Relaxed structures: P21/c MoO2(10-1) on I4/mcm W2B(101)

3 cells of MoO2(10-1) on 4 of W2B(101), with [101] along [010]; the film is strained by +0.1% and −0.5% in the plane and +0.1% along its normal. The learned potential PET-MAD placed the film on the substrate, for up to three pairs of terminations. DFT then relaxed up to 6 Å on each side of the interface, with the rest of the substrate held and the rest of the film rigid, and the same atoms of each slab alone.

The interface (28 B, 30 Mo, 60 O and 56 W atoms), relaxed in r2SCAN+rVV10:
174
Lattice="-3.3506 4.4143 0 -11.6313 -8.8286 0 0 0 38.4" pbc="T T F"
W -13.93 -4.921 6.998
W -9.347 -4.921 6.998
W -8.115 -0.507 6.998
W -3.532 -0.507 6.998
B -9.508 -7.204 7.107
B -8.275 -2.789 7.107
B -3.692 -2.789 7.107
B -2.46 1.625 7.107
W -11.761 -6.675 7.394
W -10.529 -2.26 7.394
W -5.946 -2.26 7.394
W -4.713 2.154 7.394
W -11.764 -4.295 8.548
W -7.181 -4.295 8.548
W -5.949 0.12 8.548
W -1.365 0.12 8.548
B -10.706 -8.083 8.973
B -9.473 -3.669 8.973
B -4.89 -3.669 8.973
B -3.658 0.745 8.973
W -9.537 -6.046 9.231
W -8.304 -1.631 9.231
W -3.721 -1.631 9.231
W -2.489 2.783 9.231
W -11.856 -6.682 10.447
W -10.623 -2.268 10.447
W -6.04 -2.268 10.447
W -4.807 2.146 10.447
B -10.701 -4.63 10.722
B -6.118 -4.63 10.722
B -4.886 -0.216 10.722
B -0.302 -0.216 10.722
W -12.975 -4.064 11.018
W -8.392 -4.064 11.018
W -7.16 0.35 11.018
W -2.577 0.35 11.018
W -9.609 -6.11 12.245
W -8.377 -1.695 12.245
W -3.793 -1.695 12.245
W -2.561 2.719 12.245
B -11.901 -5.554 12.533
B -7.317 -5.554 12.533
B -6.085 -1.14 12.533
B -1.502 -1.14 12.533
W -11.982 -7.911 12.821
W -10.749 -3.496 12.821
W -6.166 -3.496 12.821
W -4.934 0.918 12.821
W -8.475 -4.117 14.034
W -13.059 -4.138 14.083
W -7.236 0.302 14.05
W -2.635 0.338 14.066
B -2.668 -2.002 14.234
B -8.537 -6.471 14.318
B -7.28 -2.038 14.28
B -13.096 -6.455 14.372
W -10.835 -5.934 14.645
W -4.993 -1.509 14.632
W -9.592 -1.529 14.653
W -3.756 2.931 14.664
W -10.855 -3.571 15.798
W -6.275 -3.557 15.767
W -5.065 0.884 15.752
W -12.093 -7.949 15.922
B -9.786 -7.399 16.161
B -8.638 -3.024 16.189
B -4.027 -3.041 16.188
B -2.781 1.405 16.257
W -8.603 -5.363 16.448
W -7.366 -0.995 16.43
W -2.771 -0.985 16.406
W -13.186 -5.357 16.584
B -4.982 -3.77 17.637
B -3.848 0.534 17.585
W -5.025 -1.521 17.711
W -10.882 -6.002 17.78
B -9.683 -3.81 17.786
W -3.91 2.801 17.787
W -9.63 -1.496 17.864
B -11.12 -8.375 17.983
W -7.396 -3.355 18.103
W -11.957 -3.256 18.153
W -6.137 1.044 18.155
W -1.722 0.96 18.371
O -4.898 2.065 19.507
O -10.687 -5.863 19.732
O -8.875 -0.997 19.661
O -2.803 0.005 19.727
O -6.788 -2.859 19.84
O -12.398 -3.71 19.926
Mo -11.112 -7.778 20.214
Mo -12.667 -5.715 20.203
Mo -4.789 0.1 20.319
Mo -8.763 -2.877 20.356
Mo -3.306 -1.803 20.43
Mo -7.209 -4.771 20.541
O -14.379 -5.176 21.221
O -10.546 -2.275 21.295
O -6.603 0.671 21.271
O -1.196 1.41 21.323
O -8.979 -4.556 21.39
O -5.008 -1.529 21.432
O -3.961 1.035 21.814
O -11.791 -5.036 21.901
O -6.055 -4.048 21.947
O -7.877 -1.975 21.872
O -2.151 -1.104 21.934
O -10.009 -7.021 21.981
Mo -11.547 -3.196 22.704
Mo -7.603 -0.216 22.714
Mo -3.728 2.757 22.718
Mo -2.276 0.757 22.827
Mo -10.118 -5.239 22.877
Mo -6.188 -2.223 22.877
O -0.525 0.127 23.746
O -8.305 -5.81 23.754
O -4.418 -2.852 23.761
O -9.948 -3.485 23.879
O -6.046 -0.515 23.906
O -2.147 2.449 23.879
O -4.9 2.034 24.147
O -12.668 -3.859 24.163
O -8.788 -0.911 24.157
O -11.124 -6.074 24.331
O -7.245 -3.128 24.289
O -3.363 -0.183 24.263
Mo -11.004 -7.952 25.14
Mo -7.127 -5.009 25.14
Mo -3.25 -2.066 25.14
Mo -12.803 -5.446 25.301
Mo -8.926 -2.503 25.301
Mo -5.049 0.44 25.301
O -12.65 -7.298 26.221
O -8.773 -4.355 26.221
O -4.896 -1.412 26.221
O -14.436 -5.089 26.376
O -10.559 -2.146 26.376
O -6.682 0.797 26.376
O -9.973 -6.985 26.525
O -6.096 -4.042 26.525
O -2.219 -1.099 26.525
O -11.61 -4.651 26.683
O -7.733 -1.708 26.683
O -3.856 1.234 26.683
Mo -9.864 -5.294 27.563
Mo -5.987 -2.351 27.563
Mo -2.11 0.592 27.563
Mo -11.764 -2.874 27.683
Mo -7.887 0.068 27.683
Mo -4.01 3.011 27.683
O -10.018 -3.528 28.688
O -6.141 -0.585 28.688
O -2.264 2.358 28.688
O -8.338 -5.617 28.811
O -4.46 -2.675 28.811
O -0.583 0.268 28.811
O -11.046 -5.993 29.029
O -7.169 -3.05 29.029
O -3.292 -0.107 29.029
O -12.78 -3.784 29.191
O -8.903 -0.841 29.191
O -5.026 2.102 29.191
Mo -12.79 -5.648 29.955
Mo -8.913 -2.705 29.955
Mo -5.036 0.238 29.955
Mo -11.191 -7.667 30.089
Mo -7.314 -4.724 30.089
Mo -3.437 -1.781 30.089
O -14.044 -4.789 31.133
O -10.167 -1.846 31.133
O -6.29 1.097 31.133
O -12.018 -6.607 31.421
O -8.141 -3.664 31.421
O -4.264 -0.722 31.421

The strained slab of P21/c MoO2(10-1) alone (30 Mo and 60 O atoms), relaxed in r2SCAN+rVV10:
90
Lattice="-3.3506 4.4143 0 -11.6313 -8.8286 0 0 0 25.6" pbc="T T F"
O -11.613 -6.575 6.719
O -13.318 -4.282 6.733
O -7.74 -3.636 6.717
O -9.442 -1.341 6.732
O -3.869 -0.699 6.715
O -5.563 1.601 6.732
Mo -12.737 -5.646 7.966
Mo -8.86 -2.704 7.966
Mo -4.983 0.239 7.965
Mo -11.034 -7.811 8.088
Mo -7.158 -4.869 8.088
Mo -3.281 -1.926 8.088
O -10.664 -2.334 8.719
O -6.786 0.61 8.719
O -2.91 3.552 8.717
O -9.001 -4.524 8.764
O -5.123 -1.58 8.769
O -1.247 1.361 8.761
O -11.71 -4.872 9.272
O -7.831 -1.928 9.269
O -3.954 1.014 9.268
O -9.95 -6.981 9.37
O -6.072 -4.037 9.367
O -2.196 -1.094 9.367
Mo -7.649 -0.238 10.35
Mo -3.771 2.705 10.348
Mo -10.079 -5.149 10.435
Mo -11.524 -3.18 10.35
Mo -6.201 -2.205 10.434
Mo -2.325 0.737 10.434
O -8.306 -5.761 11.29
O -4.43 -2.82 11.291
O -0.552 0.125 11.289
O -9.917 -3.453 11.452
O -6.041 -0.511 11.452
O -2.163 2.433 11.45
O -12.692 -3.845 11.696
O -8.814 -0.903 11.696
O -4.938 2.04 11.695
O -11.141 -6.057 11.814
O -7.263 -3.115 11.815
O -3.386 -0.171 11.813
Mo -11.015 -7.935 12.717
Mo -7.138 -4.992 12.717
Mo -3.261 -2.049 12.717
Mo -12.815 -5.429 12.879
Mo -8.937 -2.487 12.879
Mo -5.06 0.456 12.879
O -12.661 -7.281 13.799
O -8.784 -4.338 13.799
O -4.907 -1.395 13.799
O -14.447 -5.072 13.954
O -10.57 -2.13 13.954
O -6.693 0.813 13.954
O -9.984 -6.968 14.102
O -6.107 -4.026 14.102
O -2.23 -1.083 14.102
O -11.621 -4.635 14.261
O -7.744 -1.692 14.261
O -3.867 1.251 14.261
Mo -9.875 -5.277 15.141
Mo -5.998 -2.334 15.141
Mo -2.121 0.609 15.141
Mo -11.775 -2.858 15.26
Mo -7.898 0.085 15.26
Mo -4.021 3.028 15.26
O -10.029 -3.511 16.266
O -6.152 -0.568 16.266
O -2.275 2.375 16.266
O -8.348 -5.601 16.388
O -4.471 -2.658 16.388
O -0.594 0.285 16.388
O -11.057 -5.976 16.607
O -7.18 -3.033 16.607
O -3.303 -0.09 16.607
O -12.791 -3.767 16.769
O -8.914 -0.825 16.769
O -5.037 2.118 16.769
Mo -12.801 -5.631 17.533
Mo -8.924 -2.689 17.533
Mo -5.047 0.254 17.533
Mo -11.202 -7.65 17.667
Mo -7.325 -4.707 17.667
Mo -3.448 -1.764 17.667
O -14.055 -4.772 18.71
O -10.178 -1.829 18.71
O -6.301 1.114 18.71
O -12.029 -6.591 18.999
O -8.152 -3.648 18.999
O -4.275 -0.705 18.999
